Relaxed structures from a DFT study of one Br atom on free-standing monolayer h-BN with a single N vacancy; the relaxed defect's two sides differ

They can include metastable forms, forms that only their symmetry keeps from distorting, and reference structures, such as a clean host or a free molecule. Many lattices were held, and may come from another functional. Learned potentials proposed many of the starting structures, and made any amorphous part.

A sheet (36 B, 1 Br and 35 N atoms), relaxed in r2SCAN+rVV10:
72
Lattice="14.9898 0 0 -7.4949 12.9816 0 0 0 14" pbc="T T F"
N -3.714 10.798 5.644
B -4.95 11.512 5.644
B 1.178 0.543 5.693
B 3.74 0.701 5.662
B 6.244 0.716 5.677
B 8.74 0.726 5.749
N 3.724 2.138 5.672
N 6.232 2.16 5.678
B 2.447 2.809 5.71
B 4.976 2.874 5.675
B 7.48 2.889 5.706
N 2.477 4.275 5.719
N 4.984 4.32 5.683
N 7.483 4.334 5.695
B 1.242 5.016 5.74
B 3.73 5.028 5.7
B 11.236 5.049 5.749
B 6.234 5.055 5.685
B 8.733 5.059 5.706
N -3.745 6.489 5.7
N -1.238 6.471 5.729
N 1.258 6.468 5.717
N 3.754 6.487 5.704
N 6.246 6.505 5.684
N 8.74 6.504 5.68
B -2.486 7.197 5.7
B 0.013 7.195 5.715
B 2.507 7.207 5.71
B 5.005 7.236 5.701
B 7.493 7.234 5.677
B 9.996 7.215 5.679
N -2.478 8.639 5.674
N 0.021 8.642 5.7
N -4.986 8.658 5.661
N 2.522 8.657 5.717
N 5.031 8.699 5.72
N 7.505 8.687 5.674
B -3.725 9.359 5.658
B -1.228 9.363 5.681
B 1.27 9.372 5.715
B 3.772 9.397 5.741
B 8.758 9.391 5.664
B 6.285 9.457 5.712
N -6.217 10.837 5.654
N -1.226 10.807 5.673
N 1.271 10.817 5.729
B -2.473 11.528 5.656
B 0.019 11.535 5.7
B 7.613 11.689 5.694
N -4.999 12.946 5.653
N -2.496 12.97 5.659
N 0.002 12.979 5.699
N 9.992 0.007 5.806
N 1.178 2.032 5.754
N 8.73 2.169 5.753
B 9.975 2.895 5.813
N -0.005 4.284 5.805
N 9.981 4.336 5.753
N 12.484 4.324 5.804
B -1.246 5.027 5.787
N 3.782 10.843 5.807
N 6.324 10.944 5.755
B 2.518 11.547 5.788
N 11.219 2.177 5.94
B -0.024 2.834 5.918
B 5.028 11.585 5.92
B 11.223 0.736 5.956
B 12.469 2.893 5.955
N 12.466 0.022 6.16
N 13.709 2.174 6.159
B 13.566 0.822 6.619
Br 14.426 0.326 8.356

A sheet (36 B, 1 Br and 35 N atoms), relaxed in r2SCAN+rVV10:
72
Lattice="14.9898 0 0 -7.4949 12.9816 0 0 0 14" pbc="T T F"
N 4.994 8.644 5.65
B 3.733 9.345 5.646
N 3.722 10.785 5.632
N 6.225 10.823 5.647
B 2.481 11.514 5.65
B 4.959 11.499 5.637
B 13.821 0.53 5.698
B 8.754 0.703 5.682
B 11.258 0.688 5.664
N 8.767 2.147 5.689
N 11.275 2.124 5.68
B 12.551 2.796 5.719
B 7.518 2.875 5.717
B 10.022 2.861 5.685
N 7.516 4.321 5.706
N 10.014 4.306 5.693
N 12.522 4.261 5.727
B -1.233 5.002 5.747
B 6.265 5.045 5.713
B 8.765 5.042 5.693
B 11.268 5.014 5.708
N -1.25 6.455 5.719
N 1.246 6.458 5.728
N 3.753 6.475 5.696
N 6.259 6.491 5.681
N 8.753 6.491 5.69
N 11.245 6.473 5.709
B -2.499 7.193 5.713
B -0.005 7.182 5.713
B 2.494 7.183 5.694
B 5.002 7.202 5.674
B 7.505 7.221 5.679
B 9.993 7.223 5.705
N -2.514 8.644 5.719
N -0.012 8.628 5.695
N 2.486 8.625 5.662
N 7.493 8.674 5.672
N 9.967 8.686 5.723
B 1.236 9.349 5.673
B -3.764 9.385 5.745
B -1.262 9.358 5.714
B 6.241 9.377 5.656
B 8.713 9.444 5.712
N -1.263 10.804 5.731
N 1.234 10.794 5.666
B -0.011 11.522 5.7
B 7.385 11.676 5.694
N 5.007 12.933 5.652
N 0.006 12.966 5.705
N 2.505 12.956 5.658
B 6.258 0.712 5.76
N 13.82 2.018 5.764
N 6.268 2.156 5.766
B 5.023 2.881 5.825
N 0.013 4.271 5.813
N 2.514 4.31 5.812
N 5.017 4.322 5.761
B 1.255 5.014 5.792
B 3.762 5.035 5.753
N -3.774 10.83 5.813
N 8.674 10.932 5.756
B -2.51 11.533 5.794
N -2.488 12.976 5.817
B 0.033 2.82 5.929
B -5.021 11.572 5.927
B 3.775 0.722 5.97
N 3.779 2.163 5.955
B 2.529 2.88 5.967
N 2.531 0.009 6.174
N 1.29 2.16 6.172
B 1.432 0.809 6.633
Br 0.572 0.313 8.368
